Relaxed crystal structures

Rb6CdO4 (P63mc), relaxed in r2SCAN+rVV10:
{"group": "P6_3mc", "cell": {"a": 9.006, "c": 6.859}, "sites": [["Rb", "6c", 0.1426, 0.8574, 0], ["Rb", "6c", 0.463, 0.537, 0.3286], ["Cd", "2b", "1/3", "2/3", 0.7212], ["O", "2b", "1/3", "2/3", 0.0427], ["O", "6c", 0.1962, 0.8038, 0.6148]]}

Na6ZnS4 (P63mc), relaxed in r2SCAN+rVV10:
{"group": "P6_3mc", "cell": {"a": 8.856, "c": 6.82}, "sites": [["Na", "6c", 0.1472, 0.8528, 0], ["Na", "6c", 0.4705, 0.5295, 0.3262], ["Zn", "2b", "1/3", "2/3", 0.7093], ["S", "2b", "1/3", "2/3", 0.0553], ["S", "6c", 0.1877, 0.8123, 0.602]]}

K6HgS4 (P63mc), relaxed in r2SCAN+rVV10:
{"group": "P6_3mc", "cell": {"a": 9.966, "c": 7.568}, "sites": [["K", "6c", 0.149, 0.851, 0], ["K", "6c", 0.4731, 0.5269, 0.3256], ["Hg", "2b", "1/3", "2/3", 0.7008], ["S", "2b", "1/3", "2/3", 0.0482], ["S", "6c", 0.1897, 0.8103, 0.5984]]}

K6ZnSe4 (P63mc), relaxed in r2SCAN+rVV10:
{"group": "P6_3mc", "cell": {"a": 10.128, "c": 7.809}, "sites": [["K", "6c", 0.1474, 0.8526, 0], ["K", "6c", 0.4745, 0.5255, 0.3179], ["Zn", "2b", "1/3", "2/3", 0.7019], ["Se", "2b", "1/3", "2/3", 0.0251], ["Se", "6c", 0.1967, 0.8033, 0.6018]]}

Li6ZnO4 (P42/nmc), relaxed in r2SCAN+rVV10:
{"group": "P4_2/nmc", "origin": 2, "cell": {"a": 6.469, "c": 4.608}, "sites": [["Li", "4d", 0.25, 0.25, 0.2066], ["Li", "8f", 0.532, 0.468, 0.25], ["Zn", "2a", 0.75, 0.25, 0.75], ["O", "8g", 0.25, 0.0136, 0.4672]]}

K6CdO4 (P63mc), relaxed in r2SCAN+rVV10:
{"group": "P6_3mc", "cell": {"a": 8.603, "c": 6.568}, "sites": [["K", "6c", 0.1439, 0.8561, 0], ["K", "6c", 0.4638, 0.5362, 0.3291], ["Cd", "2b", "1/3", "2/3", 0.7191], ["O", "2b", "1/3", "2/3", 0.0537], ["O", "6c", 0.1916, 0.8084, 0.6082]]}
